Relaxed crystal structures

Zr6O (P-31m), relaxed in PBEsol:
{"group": "P-31m", "cell": {"a": 5.57, "c": 5.137}, "sites": [["Zr", "6k", 0.3313, 0, 0.2531], ["O", "1a", 0, 0, 0]]}

Zr48C (P-31m), no spin, relaxed in r2SCAN:
{"group": "P-31m", "cell": {"a": 11.27, "c": 10.32}, "sites": [["C", "1a", 0, 0, 0], ["Zr", "6k", 0.1647, 0, 0.1263], ["Zr", "6k", 0.6646, 0, 0.1279], ["Zr", "12l", 0.1671, 0.5005, 0.1255], ["Zr", "6k", 0.1682, 0, 0.6238], ["Zr", "6k", 0.6652, 0, 0.6261], ["Zr", "12l", 0.1668, 0.4999, 0.6245]]}
